Relaxed structures from a DFT study of these cases:
- a 2-atom Cu cluster on hydroxylated monoclinic HfO2(-111), with 2.3 terminal OH and 2.3 bridging OH per nm²
- a single Cu adatom on hydroxylated monoclinic HfO2(-111), with 2.3 terminal OH and 2.3 bridging OH per nm²
- a 3-atom Cu cluster on hydroxylated monoclinic HfO2(-111), with 2.3 terminal OH and 2.3 bridging OH per nm²
- a 4-atom Cu cluster on hydroxylated monoclinic HfO2(-111), with 2.3 terminal OH and 2.3 bridging OH per nm²
- a 5-atom Cu cluster on hydroxylated monoclinic HfO2(-111), with 2.3 terminal OH and 2.3 bridging OH per nm²
- a 6-atom Cu cluster on hydroxylated monoclinic HfO2(-111), with 2.3 terminal OH and 2.3 bridging OH per nm²

They can include metastable forms and reference structures, such as a clean host or a free molecule. Learned potentials proposed many of the starting structures, and made any amorphous part.

A clean slab (H12Hf36O78), relaxed in rev-vdW-DF2 with the first 45 atoms held:
126
Lattice="11.8704 0 0 -4.9449 11.0328 0 0 0 29.8" pbc="T T F"
H 5.752 0.768 2.002
H 0.146 4.445 2.002
H 6.412 8.123 2.002
O 6.537 0.736 2.554
O 0.931 4.414 2.554
O 7.197 8.091 2.554
H 7.313 2.318 2.788
H 1.708 5.995 2.788
H -3.897 9.673 2.788
O 7.827 3.063 3.194
O 2.221 6.74 3.194
O -3.384 10.418 3.194
O 10.591 0.437 3.717
O 4.985 4.115 3.717
O -0.62 7.793 3.717
O 4.18 0.523 3.891
O -1.425 4.201 3.891
O 4.84 7.878 3.891
O 1.743 1.993 4.308
Hf 9.5 2.307 4.263
O 8.008 5.67 4.308
Hf 3.895 5.984 4.263
O 2.403 9.348 4.308
Hf -1.71 9.662 4.263
Hf 6.26 0.164 4.484
O 8.253 0.694 4.527
Hf 3.756 2.563 4.467
Hf 0.655 3.842 4.484
O 2.648 4.372 4.527
Hf -1.849 6.241 4.467
Hf 6.92 7.519 4.484
O -2.957 8.05 4.527
Hf 4.416 9.918 4.467
Hf 0.508 0.409 4.787
Hf 6.773 4.087 4.787
Hf 1.168 7.764 4.787
O 5.818 2.115 5.187
O 0.213 5.793 5.187
O 6.478 9.47 5.187
O -0.556 2.245 5.378
O 5.71 5.923 5.378
O 0.105 9.601 5.378
O 8.502 3.201 5.728
O 2.897 6.879 5.728
O -2.708 10.556 5.728
O 3.694 2.768 6.45
O -1.911 6.445 6.45
O 4.355 10.123 6.45
O 6.616 0.147 6.804
O 1.011 3.825 6.804
O 7.277 7.502 6.804
O 0.206 0.296 6.955
O 6.471 3.974 6.955
O 0.866 7.651 6.955
Hf 5.49 1.976 7.312
Hf -0.115 5.654 7.312
Hf 6.15 9.332 7.312
O 4.221 0.411 7.642
Hf -0.266 2.276 7.574
O -1.384 4.089 7.642
Hf 6 5.953 7.574
O 4.881 7.767 7.642
Hf 0.395 9.631 7.574
O 9.625 1.676 7.696
O 4.02 5.354 7.696
O -1.585 9.031 7.696
Hf 8.505 3.489 7.772
Hf 2.9 7.166 7.772
Hf -2.705 10.844 7.772
Hf 8.359 0.113 8.022
Hf 2.754 3.79 8.022
Hf -2.851 7.468 8.022
O 1.767 1.79 8.392
O 8.033 5.468 8.392
O 2.428 9.145 8.392
O 7.231 1.945 8.541
O 1.626 5.622 8.541
O -3.979 9.3 8.541
O 4.554 3.001 8.886
O -1.051 6.678 8.886
O 5.214 10.356 8.886
O -0.288 2.526 9.62
O 5.977 6.203 9.62
O 0.372 9.881 9.62
O 8.804 3.516 9.964
O 3.199 7.194 9.964
O -2.407 10.871 9.964
O 2.424 3.651 10.134
O -3.182 7.328 10.134
O 3.084 11.006 10.134
Hf 1.468 1.672 10.565
Hf 7.734 5.35 10.565
Hf 2.129 9.027 10.565
O 5.595 1.381 10.791
O -0.011 5.059 10.791
O 6.255 8.736 10.791
Hf 7.59 1.92 10.869
Hf 4.49 3.199 10.863
Hf 1.985 5.597 10.869
Hf -1.115 6.877 10.863
Hf -3.62 9.275 10.869
Hf 5.151 10.555 10.863
O 0.239 0.088 11.07
Hf -1.261 3.454 11.102
O 6.505 3.766 11.07
Hf 5.004 7.132 11.102
O 0.899 7.443 11.07
Hf -0.601 10.809 11.102
O 9.659 1.558 11.479
O 4.053 5.235 11.479
O -1.552 8.913 11.479
O 3.26 1.653 11.643
O -2.345 5.33 11.643
O 3.921 9.008 11.643
O 0.42 2.703 12.167
O 6.686 6.381 12.167
O 1.08 10.059 12.167
H 0.939 3.465 12.576
H 7.205 7.143 12.576
H 1.599 10.82 12.576
O 7.292 1.321 12.805
O 1.687 4.999 12.805
O 7.953 8.677 12.805
H 8.08 1.284 13.371
H 2.475 4.962 13.371
H -3.13 8.639 13.371

A slab (CuH12Hf36O78, net moment 1 μB), relaxed in rev-vdW-DF2 with the first 45 atoms held:
127
Lattice="11.8704 0 0 -4.9449 11.0328 0 0 0 29.8" pbc="T T F"
H 5.752 0.768 2.002
H 0.146 4.445 2.002
H 6.412 8.123 2.002
O 6.536 0.736 2.554
O 0.931 4.414 2.554
O 7.197 8.091 2.554
H 7.313 2.318 2.788
H 1.708 5.995 2.788
H -3.897 9.673 2.788
O 7.826 3.063 3.194
O 2.221 6.74 3.194
O -3.384 10.418 3.194
O 10.59 0.437 3.717
O 4.985 4.115 3.717
O -0.62 7.792 3.717
O 4.18 0.523 3.891
O -1.425 4.201 3.891
O 4.84 7.878 3.891
O 1.743 1.993 4.308
Hf 9.5 2.306 4.263
O 8.008 5.67 4.308
Hf 3.895 5.984 4.263
O 2.403 9.348 4.308
Hf -1.71 9.662 4.263
Hf 6.26 0.164 4.484
O 8.253 0.694 4.527
Hf 3.756 2.563 4.467
Hf 0.655 3.842 4.484
O 2.648 4.372 4.527
Hf -1.849 6.241 4.467
Hf 6.92 7.519 4.484
O -2.957 8.05 4.527
Hf 4.416 9.918 4.467
Hf 0.508 0.409 4.787
Hf 6.773 4.087 4.787
Hf 1.168 7.764 4.787
O 5.818 2.115 5.187
O 0.212 5.793 5.187
O 6.478 9.47 5.187
O -0.556 2.245 5.378
O 5.71 5.923 5.378
O 0.105 9.6 5.378
O 8.502 3.201 5.728
O 2.897 6.879 5.728
O -2.708 10.556 5.728
O 3.7 2.77 6.448
O -1.909 6.45 6.447
O 4.356 10.128 6.454
O 6.624 0.147 6.813
O 1.012 3.826 6.797
O 7.275 7.509 6.812
O 0.207 0.295 6.959
O 6.473 3.972 6.958
O 0.865 7.652 6.955
Hf 5.499 1.975 7.313
Hf -0.114 5.653 7.309
Hf 6.135 9.342 7.332
O 4.223 0.413 7.628
Hf -0.266 2.278 7.571
O -1.387 4.09 7.626
Hf 5.999 5.956 7.572
O 4.877 7.762 7.639
Hf 0.397 9.634 7.572
O 9.629 1.674 7.707
O 4.02 5.353 7.692
O -1.588 9.031 7.693
Hf 8.507 3.484 7.771
Hf 2.897 7.164 7.772
Hf -2.699 10.851 7.763
Hf 8.375 0.102 8.049
Hf 2.756 3.792 8.014
Hf -2.849 7.463 8.013
O 1.77 1.798 8.38
O 8.034 5.469 8.386
O 2.419 9.142 8.398
O 1.62 5.619 8.536
O 7.236 1.941 8.552
O -3.972 9.304 8.555
O 4.553 2.995 8.887
O -1.057 6.671 8.889
O 5.201 10.323 8.918
O -0.276 2.57 9.608
O 5.979 6.201 9.621
O 0.354 9.881 9.621
O -2.385 10.88 9.943
O 8.803 3.529 9.96
O 3.189 7.175 9.953
O 2.431 3.662 10.129
O -3.187 7.33 10.136
O 3.076 11 10.164
Hf 1.472 1.692 10.545
Hf 7.736 5.344 10.551
Hf 2.118 9.021 10.559
O 5.592 1.385 10.804
O -0.014 5.071 10.803
O 6.271 8.724 10.815
Hf -3.617 9.301 10.789
Hf 7.591 1.922 10.873
Hf 4.491 3.205 10.863
Hf 1.982 5.599 10.871
Hf -1.12 6.879 10.864
O 0.246 0.108 10.962
Hf 5.132 10.562 10.962
Hf -1.262 3.461 11.1
O 6.506 3.767 11.071
Hf 4.993 7.135 11.099
O 0.888 7.446 11.073
Hf -0.6 10.818 11.107
O 9.659 1.583 11.464
O 4.056 5.238 11.484
O -1.603 8.921 11.495
O 3.257 1.656 11.639
O -2.351 5.338 11.646
O 3.891 8.958 11.625
O 0.423 2.7 12.157
O 6.681 6.356 12.178
O 1.069 10.053 12.168
H 0.942 3.455 12.575
H 7.194 7.066 12.629
H 1.597 10.812 12.575
O 7.313 1.296 12.803
O 1.693 4.996 12.807
O -3.951 8.895 12.875
H 8.11 1.22 13.355
H 2.483 4.964 13.37
H -3.151 8.931 13.43
Cu 6.346 9.927 13.461

A slab (Cu2H12Hf36O78), relaxed in r2SCAN+rVV10 with the first 45 atoms held:
128
Lattice="11.8704 0 0 -4.9449 11.0328 0 0 0 29.8" pbc="T T F"
H 5.752 0.768 2.002
H 0.146 4.445 2.002
H 6.412 8.123 2.002
O 6.536 0.736 2.554
O 0.931 4.414 2.554
O 7.197 8.091 2.554
H 7.313 2.318 2.788
H 1.708 5.995 2.788
H -3.897 9.673 2.788
O 7.826 3.063 3.194
O 2.221 6.74 3.194
O -3.384 10.418 3.194
O 10.59 0.437 3.717
O 4.985 4.115 3.717
O -0.62 7.792 3.717
O 4.18 0.523 3.891
O -1.425 4.201 3.891
O 4.84 7.878 3.891
O 1.743 1.993 4.308
Hf 9.5 2.306 4.263
O 8.008 5.67 4.308
Hf 3.895 5.984 4.263
O 2.403 9.348 4.308
Hf -1.71 9.662 4.263
Hf 6.26 0.164 4.484
O 8.253 0.694 4.527
Hf 3.756 2.563 4.467
Hf 0.655 3.842 4.484
O 2.648 4.372 4.527
Hf -1.849 6.241 4.467
Hf 6.92 7.519 4.484
O -2.957 8.05 4.527
Hf 4.416 9.918 4.467
Hf 0.508 0.409 4.787
Hf 6.773 4.087 4.787
Hf 1.168 7.764 4.787
O 5.818 2.115 5.187
O 0.212 5.793 5.187
O 6.478 9.47 5.187
O -0.556 2.245 5.378
O 5.71 5.923 5.378
O 0.105 9.6 5.378
O 8.502 3.201 5.728
O 2.897 6.879 5.728
O -2.708 10.556 5.728
O 3.693 2.777 6.437
O -1.892 6.45 6.437
O 4.362 10.142 6.431
O 6.611 0.157 6.794
O 1.022 3.834 6.806
O 7.277 7.501 6.779
O 0.202 0.302 6.938
O 6.469 3.979 6.944
O 0.871 7.648 6.949
Hf 5.469 1.992 7.322
Hf -0.101 5.651 7.298
Hf 6.149 9.335 7.292
Hf -0.264 2.286 7.544
Hf 5.996 5.958 7.54
Hf 0.394 9.638 7.545
O 4.218 0.402 7.607
O -1.379 4.094 7.592
O 4.873 7.776 7.579
O 9.63 1.687 7.686
Hf 8.515 3.501 7.745
O 4.019 5.366 7.706
Hf 2.908 7.18 7.749
O -1.579 9.022 7.681
Hf -2.701 10.838 7.748
Hf 8.358 0.126 7.981
Hf 2.785 3.778 8.034
Hf -2.848 7.468 7.981
O 8.046 5.476 8.342
O 2.434 9.169 8.343
O 1.758 1.785 8.361
O 7.242 1.961 8.515
O -3.983 9.296 8.49
O 1.632 5.627 8.56
O 4.513 2.952 8.87
O -1.046 6.64 8.874
O 5.196 10.356 8.85
O 6.034 6.32 9.543
O -0.283 2.587 9.583
O 0.387 9.888 9.58
O 8.841 3.535 9.909
O 3.19 7.264 9.905
O -2.413 10.831 9.893
O 8.027 0.005 10.101
O -3.162 7.355 10.081
O 2.399 3.644 10.152
Hf 1.474 1.657 10.489
Hf 7.736 5.386 10.485
Hf 2.138 9.056 10.499
O 6.258 8.784 10.748
O 5.617 1.375 10.778
Hf 7.584 1.972 10.762
O 6.508 3.807 10.837
Hf 2.021 5.635 10.781
Hf -1.104 6.902 10.829
Hf -3.621 9.283 10.803
Hf 5.15 10.584 10.813
O 0.03 5.088 10.949
O 0.229 0.104 10.981
Hf 4.478 3.201 10.957
Hf 5.016 7.183 11.016
O 0.919 7.46 11.019
Hf -0.611 10.82 11.04
Hf -1.26 3.474 11.055
O 4.082 5.31 11.23
O -1.536 8.919 11.428
O 3.223 1.55 11.527
O 9.617 1.592 11.451
O -2.351 5.35 11.566
O 3.925 9.046 11.578
O 0.408 2.64 12.126
O 6.675 6.397 12.08
O 1.075 10.054 12.125
H 7.19 7.131 12.506
H 0.995 3.276 12.565
H 1.562 10.758 12.585
O 7.965 8.705 12.732
O 7.215 1.758 12.842
O 2.094 5.165 12.856
H -3.122 8.682 13.287
H 7.998 1.761 13.402
Cu 5.585 2.799 13.392
Cu 3.71 4.088 13.379
H 1.353 5.332 13.445

A slab (Cu2H12Hf36O78), relaxed in PBEsol with the first 45 atoms held:
128
Lattice="11.8704 0 0 -4.9449 11.0328 0 0 0 29.8" pbc="T T F"
H 5.752 0.768 2.002
H 0.146 4.445 2.002
H 6.412 8.123 2.002
O 6.536 0.736 2.554
O 0.931 4.414 2.554
O 7.197 8.091 2.554
H 7.313 2.318 2.788
H 1.708 5.995 2.788
H -3.897 9.673 2.788
O 7.826 3.063 3.194
O 2.221 6.74 3.194
O -3.384 10.418 3.194
O 10.59 0.437 3.717
O 4.985 4.115 3.717
O -0.62 7.792 3.717
O 4.18 0.523 3.891
O -1.425 4.201 3.891
O 4.84 7.878 3.891
O 1.743 1.993 4.308
Hf 9.5 2.306 4.263
O 8.008 5.67 4.308
Hf 3.895 5.984 4.263
O 2.403 9.348 4.308
Hf -1.71 9.662 4.263
Hf 6.26 0.164 4.484
O 8.253 0.694 4.527
Hf 3.756 2.563 4.467
Hf 0.655 3.842 4.484
O 2.648 4.372 4.527
Hf -1.849 6.241 4.467
Hf 6.92 7.519 4.484
O -2.957 8.05 4.527
Hf 4.416 9.918 4.467
Hf 0.508 0.409 4.787
Hf 6.773 4.087 4.787
Hf 1.168 7.764 4.787
O 5.818 2.115 5.187
O 0.212 5.793 5.187
O 6.478 9.47 5.187
O -0.556 2.245 5.378
O 5.71 5.923 5.378
O 0.105 9.6 5.378
O 8.502 3.201 5.728
O 2.897 6.879 5.728
O -2.708 10.556 5.728
O 3.694 2.78 6.436
O -1.891 6.453 6.436
O 4.363 10.146 6.431
O 6.61 0.16 6.796
O 1.022 3.838 6.806
O 7.276 7.506 6.779
O 0.205 0.302 6.936
O 6.473 3.981 6.94
O 0.875 7.65 6.946
Hf 5.467 1.989 7.315
Hf -0.102 5.648 7.292
Hf 6.147 9.332 7.285
Hf -0.261 2.29 7.541
Hf 6.001 5.963 7.538
Hf 0.398 9.642 7.544
O 4.215 0.402 7.602
O -1.382 4.095 7.585
O 4.87 7.777 7.573
O 9.632 1.691 7.691
Hf 8.511 3.503 7.747
O 4.021 5.37 7.709
O -1.578 9.027 7.684
Hf -2.705 10.839 7.749
Hf 2.904 7.18 7.751
Hf 8.36 0.131 7.985
Hf 2.788 3.784 8.035
Hf -2.845 7.474 7.983
O 8.04 5.48 8.343
O 2.43 9.171 8.347
O 1.752 1.787 8.361
O 7.243 1.961 8.514
O -3.984 9.296 8.493
O 1.632 5.627 8.561
O 5.197 10.355 8.846
O 4.516 2.956 8.862
O -1.044 6.644 8.867
O 6.029 6.327 9.541
O -0.287 2.594 9.578
O 0.383 9.889 9.578
O 8.835 3.539 9.91
O 3.184 7.263 9.908
O -2.418 10.836 9.894
O 8.031 0.009 10.098
O 2.404 3.648 10.144
O -3.157 7.359 10.074
Hf 1.469 1.661 10.489
Hf 7.732 5.393 10.488
Hf 2.135 9.057 10.501
O 5.615 1.381 10.76
Hf 7.585 1.978 10.757
Hf 2.024 5.636 10.777
Hf -1.106 6.902 10.821
O 6.259 8.795 10.755
Hf -3.619 9.288 10.792
Hf 5.146 10.584 10.807
Hf 4.477 3.2 10.947
O 6.508 3.81 10.853
O 0.028 5.097 10.943
O 0.229 0.108 10.995
Hf 5.021 7.184 11.021
O 0.922 7.46 11.039
Hf -0.609 10.824 11.04
Hf -1.259 3.478 11.054
O 4.078 5.316 11.246
O -1.541 8.925 11.432
O 3.227 1.558 11.516
O 9.609 1.6 11.458
O -2.346 5.357 11.556
O 3.927 9.048 11.569
O 0.417 2.667 12.112
O 6.687 6.422 12.068
O 1.083 10.079 12.116
H 1.014 3.358 12.492
H 7.219 7.2 12.467
H 1.569 10.832 12.537
O 7.965 8.628 12.707
O 7.185 1.664 12.829
O 2.063 5.029 12.836
H -3.093 8.573 13.238
H 7.979 1.669 13.392
Cu 5.577 2.729 13.37
Cu 3.695 4.006 13.374
H 1.347 5.248 13.455

A slab (Cu2H12Hf36O78), relaxed in rev-vdW-DF2 with the first 45 atoms held:
128
Lattice="11.8704 0 0 -4.9449 11.0328 0 0 0 29.8" pbc="T T F"
H 5.752 0.768 2.002
H 0.146 4.445 2.002
H 6.412 8.123 2.002
O 6.536 0.736 2.554
O 0.931 4.414 2.554
O 7.197 8.091 2.554
H 7.313 2.318 2.788
H 1.708 5.995 2.788
H -3.897 9.673 2.788
O 7.826 3.063 3.194
O 2.221 6.74 3.194
O -3.384 10.418 3.194
O 10.59 0.437 3.717
O 4.985 4.115 3.717
O -0.62 7.792 3.717
O 4.18 0.523 3.891
O -1.425 4.201 3.891
O 4.84 7.878 3.891
O 1.743 1.993 4.308
Hf 9.5 2.306 4.263
O 8.008 5.67 4.308
Hf 3.895 5.984 4.263
O 2.403 9.348 4.308
Hf -1.71 9.662 4.263
Hf 6.26 0.164 4.484
O 8.253 0.694 4.527
Hf 3.756 2.563 4.467
Hf 0.655 3.842 4.484
O 2.648 4.372 4.527
Hf -1.849 6.241 4.467
Hf 6.92 7.519 4.484
O -2.957 8.05 4.527
Hf 4.416 9.918 4.467
Hf 0.508 0.409 4.787
Hf 6.773 4.087 4.787
Hf 1.168 7.764 4.787
O 5.818 2.115 5.187
O 0.212 5.793 5.187
O 6.478 9.47 5.187
O -0.556 2.245 5.378
O 5.71 5.923 5.378
O 0.105 9.6 5.378
O 8.502 3.201 5.728
O 2.897 6.879 5.728
O -2.708 10.556 5.728
O 4.357 10.141 6.446
O 3.689 2.777 6.453
O -1.897 6.448 6.452
O 6.613 0.158 6.811
O 1.025 3.834 6.822
O 7.28 7.501 6.795
O 0.202 0.298 6.954
O 6.469 3.975 6.96
O 0.87 7.644 6.966
Hf 5.467 1.991 7.339
Hf -0.103 5.649 7.314
Hf 6.148 9.334 7.307
O 4.214 0.4 7.63
Hf -0.263 2.285 7.569
O -1.384 4.092 7.616
Hf 5.999 5.958 7.565
O 4.87 7.773 7.602
Hf 0.396 9.637 7.571
O 9.629 1.681 7.702
O 4.018 5.359 7.723
O -1.58 9.017 7.697
Hf 8.508 3.494 7.765
Hf 2.902 7.172 7.769
Hf -2.707 10.831 7.768
Hf 8.356 0.119 8.015
Hf -2.85 7.462 8.015
Hf 2.784 3.771 8.068
O 1.755 1.78 8.394
O 8.042 5.471 8.377
O 2.431 9.164 8.377
O -3.988 9.289 8.527
O 7.236 1.954 8.555
O 1.627 5.618 8.599
O 4.518 2.948 8.912
O -1.044 6.637 8.911
O 5.2 10.35 8.888
O -0.294 2.573 9.623
O 6.021 6.306 9.585
O 0.376 9.875 9.621
O 8.837 3.527 9.949
O 3.191 7.254 9.944
O -2.412 10.824 9.932
O -3.165 7.346 10.129
O 3.08 11.027 10.146
O 2.398 3.632 10.201
Hf 1.471 1.647 10.537
Hf 7.733 5.376 10.536
Hf 2.135 9.046 10.55
O 5.611 1.364 10.823
Hf 7.581 1.962 10.821
Hf 2.019 5.626 10.838
O 6.258 8.771 10.795
O 6.503 3.797 10.914
Hf -1.109 6.888 10.879
Hf -3.621 9.276 10.865
Hf 5.146 10.572 10.863
O 0.226 0.096 11.049
Hf 4.472 3.188 11.011
O 0.025 5.075 10.986
Hf -1.265 3.459 11.115
Hf 5.014 7.17 11.079
O 0.916 7.451 11.087
Hf -0.613 10.805 11.103
O 4.079 5.294 11.3
O 9.611 1.581 11.519
O -1.542 8.908 11.501
O 3.217 1.539 11.601
O -2.356 5.338 11.636
O 3.922 9.033 11.646
O 6.677 6.39 12.145
O 0.407 2.633 12.19
O 1.079 10.047 12.191
H 0.998 3.285 12.627
H 7.197 7.136 12.576
H 1.571 10.769 12.646
O 7.952 8.69 12.805
O 7.206 1.683 12.907
O 2.064 5.127 12.923
H -3.131 8.666 13.371
H 8 1.687 13.47
Cu 5.572 2.746 13.501
Cu 3.683 4.04 13.503
H 1.329 5.336 13.524

A slab (Cu3H12Hf36O78, net moment 1 μB), relaxed in r2SCAN+rVV10 with the first 45 atoms held:
129
Lattice="11.8704 0 0 -4.9449 11.0328 0 0 0 29.8" pbc="T T F"
H 5.752 0.768 2.002
H 0.146 4.445 2.002
H 6.412 8.123 2.002
O 6.536 0.736 2.554
O 0.931 4.414 2.554
O 7.197 8.091 2.554
H 7.313 2.318 2.788
H 1.708 5.995 2.788
H -3.897 9.673 2.788
O 7.826 3.063 3.194
O 2.221 6.74 3.194
O -3.384 10.418 3.194
O 10.59 0.437 3.717
O 4.985 4.115 3.717
O -0.62 7.792 3.717
O 4.18 0.523 3.891
O -1.425 4.201 3.891
O 4.84 7.878 3.891
O 1.743 1.993 4.308
Hf 9.5 2.306 4.263
O 8.008 5.67 4.308
Hf 3.895 5.984 4.263
O 2.403 9.348 4.308
Hf -1.71 9.662 4.263
Hf 6.26 0.164 4.484
O 8.253 0.694 4.527
Hf 3.756 2.563 4.467
Hf 0.655 3.842 4.484
O 2.648 4.372 4.527
Hf -1.849 6.241 4.467
Hf 6.92 7.519 4.484
O -2.957 8.05 4.527
Hf 4.416 9.918 4.467
Hf 0.508 0.409 4.787
Hf 6.773 4.087 4.787
Hf 1.168 7.764 4.787
O 5.818 2.115 5.187
O 0.212 5.793 5.187
O 6.478 9.47 5.187
O -0.556 2.245 5.378
O 5.71 5.923 5.378
O 0.105 9.6 5.378
O 8.502 3.201 5.728
O 2.897 6.879 5.728
O -2.708 10.556 5.728
O 3.713 2.779 6.434
O -1.901 6.468 6.43
O 4.355 10.127 6.434
O 6.624 0.157 6.798
O 1.013 3.826 6.779
O 7.272 7.513 6.799
O 0.202 0.3 6.942
O 0.86 7.656 6.937
O 6.475 3.975 6.952
Hf 5.5 1.978 7.294
Hf -0.114 5.659 7.29
Hf 6.139 9.338 7.309
Hf -0.268 2.283 7.539
Hf 0.387 9.64 7.537
O 4.222 0.417 7.582
O -1.391 4.095 7.569
Hf 6.002 5.965 7.581
O 4.881 7.756 7.608
O 9.626 1.681 7.707
Hf 8.514 3.503 7.745
O 4.032 5.347 7.698
O -1.583 9.043 7.688
Hf -2.698 10.857 7.743
Hf 2.912 7.159 7.755
Hf 8.377 0.105 8.01
Hf 2.757 3.794 7.981
Hf -2.851 7.479 7.987
O 1.781 1.8 8.336
O 8.051 5.488 8.336
O 2.409 9.141 8.348
O 7.233 1.952 8.549
O 1.629 5.623 8.491
O -3.971 9.319 8.518
O -1.067 6.671 8.845
O 4.554 2.958 8.868
O 5.165 10.287 8.857
O -0.237 2.647 9.541
O 6.024 6.235 9.62
O 0.371 9.954 9.58
O 8.812 3.565 9.9
O 3.203 7.174 9.92
O -2.364 10.893 9.91
O 2.433 3.671 10.074
O -3.174 7.365 10.099
O 3.067 11.018 10.119
Hf 1.48 1.716 10.477
Hf 7.753 5.367 10.492
Hf 2.1 9.013 10.459
O 0.212 0.155 10.734
O 0.006 5.095 10.748
Hf 7.621 1.951 10.773
Hf 4.502 3.222 10.822
Hf 2 5.605 10.806
Hf -1.115 6.896 10.808
Hf -3.608 9.347 10.766
O 5.638 1.393 10.946
O 6.299 8.758 10.87
Hf 5.157 10.587 10.878
Hf -1.239 3.511 11.02
O 6.533 3.755 11.003
O 0.889 7.456 10.966
Hf 4.992 7.164 11.141
Hf -0.609 10.828 11.069
O 9.685 1.624 11.296
O 4.072 5.214 11.398
O -1.568 8.91 11.424
O 3.861 8.971 11.488
O 3.261 1.675 11.562
O -2.329 5.348 11.581
O 0.416 2.706 12.086
O 6.755 6.328 12.08
O 1.069 9.991 12.124
H 0.936 3.436 12.512
H 1.656 10.64 12.544
O 1.704 5.035 12.733
O -3.691 9.862 12.807
O 7.669 1.469 12.862
H 6.877 6.259 13.027
H 2.477 5.065 13.304
Cu 9.28 0.417 13.382
H 6.914 1.615 13.438
Cu 4.574 9.045 13.403
H -3.054 9.443 13.393
Cu 6.425 10.421 13.434

A slab (Cu3H12Hf36O78, net moment 1 μB), relaxed in r2SCAN+rVV10 with the first 45 atoms held:
129
Lattice="11.8704 0 0 -4.9449 11.0328 0 0 0 29.8" pbc="T T F"
H 5.752 0.768 2.002
H 0.146 4.445 2.002
H 6.412 8.123 2.002
O 6.536 0.736 2.554
O 0.931 4.414 2.554
O 7.197 8.091 2.554
H 7.313 2.318 2.788
H 1.708 5.995 2.788
H -3.897 9.673 2.788
O 7.826 3.063 3.194
O 2.221 6.74 3.194
O -3.384 10.418 3.194
O 10.59 0.437 3.717
O 4.985 4.115 3.717
O -0.62 7.792 3.717
O 4.18 0.523 3.891
O -1.425 4.201 3.891
O 4.84 7.878 3.891
O 1.743 1.993 4.308
Hf 9.5 2.306 4.263
O 8.008 5.67 4.308
Hf 3.895 5.984 4.263
O 2.403 9.348 4.308
Hf -1.71 9.662 4.263
Hf 6.26 0.164 4.484
O 8.253 0.694 4.527
Hf 3.756 2.563 4.467
Hf 0.655 3.842 4.484
O 2.648 4.372 4.527
Hf -1.849 6.241 4.467
Hf 6.92 7.519 4.484
O -2.957 8.05 4.527
Hf 4.416 9.918 4.467
Hf 0.508 0.409 4.787
Hf 6.773 4.087 4.787
Hf 1.168 7.764 4.787
O 5.818 2.115 5.187
O 0.212 5.793 5.187
O 6.478 9.47 5.187
O -0.556 2.245 5.378
O 5.71 5.923 5.378
O 0.105 9.6 5.378
O 8.502 3.201 5.728
O 2.897 6.879 5.728
O -2.708 10.556 5.728
O 3.691 2.773 6.435
O -1.894 6.449 6.437
O 4.362 10.14 6.432
O 6.612 0.153 6.794
O 1.02 3.833 6.804
O 7.275 7.502 6.781
O 0.203 0.302 6.939
O 6.47 3.98 6.942
O 0.871 7.649 6.948
Hf 5.471 1.99 7.317
Hf -0.103 5.651 7.298
Hf 6.149 9.335 7.293
Hf -0.265 2.285 7.546
Hf 5.996 5.958 7.543
Hf 0.394 9.637 7.546
O 4.218 0.401 7.607
O -1.38 4.094 7.594
O 4.874 7.775 7.582
O 9.629 1.686 7.686
Hf 8.514 3.502 7.745
O 4.018 5.364 7.703
Hf 2.908 7.178 7.749
O -1.58 9.024 7.68
Hf -2.701 10.84 7.749
Hf 8.359 0.124 7.982
Hf 2.783 3.777 8.028
Hf -2.849 7.47 7.982
O 8.042 5.477 8.343
O 2.435 9.164 8.348
O 1.758 1.786 8.363
O 7.242 1.96 8.512
O -3.982 9.298 8.491
O 1.63 5.627 8.555
O 4.517 2.954 8.859
O -1.049 6.645 8.871
O 5.197 10.357 8.851
O -0.284 2.582 9.586
O 6.021 6.309 9.55
O 0.387 9.887 9.581
O 8.839 3.534 9.909
O 3.194 7.249 9.91
O -2.413 10.838 9.898
O 8.025 0.002 10.1
O 2.407 3.647 10.147
O -3.167 7.355 10.08
Hf 1.473 1.659 10.494
Hf 7.734 5.385 10.486
Hf 2.138 9.051 10.5
O 6.256 8.779 10.749
O 5.614 1.375 10.771
Hf 7.586 1.971 10.757
O 6.505 3.806 10.832
Hf 2.011 5.634 10.78
Hf -1.109 6.902 10.827
Hf -3.621 9.282 10.808
Hf 5.149 10.582 10.814
Hf 4.48 3.194 10.939
O 0.024 5.087 10.928
O 0.229 0.104 10.983
Hf 5.017 7.181 11.028
O 0.916 7.459 11.014
Hf -0.612 10.821 11.04
Hf -1.263 3.473 11.058
O 4.078 5.298 11.281
O 9.614 1.588 11.447
O -1.538 8.919 11.422
O 3.226 1.562 11.539
O -2.35 5.35 11.563
O 3.923 9.043 11.577
O 0.409 2.649 12.125
O 6.678 6.392 12.08
O 1.073 10.051 12.123
H 7.191 7.12 12.517
H 0.988 3.29 12.568
H 1.557 10.748 12.595
O 7.962 8.703 12.731
O 7.207 1.794 12.83
O 2.069 5.161 12.841
H -3.142 8.687 13.31
H 7.972 1.776 13.412
Cu 5.662 2.887 13.445
Cu 3.784 4.264 13.397
H 1.373 5.357 13.472
Cu 4.848 3.828 15.401
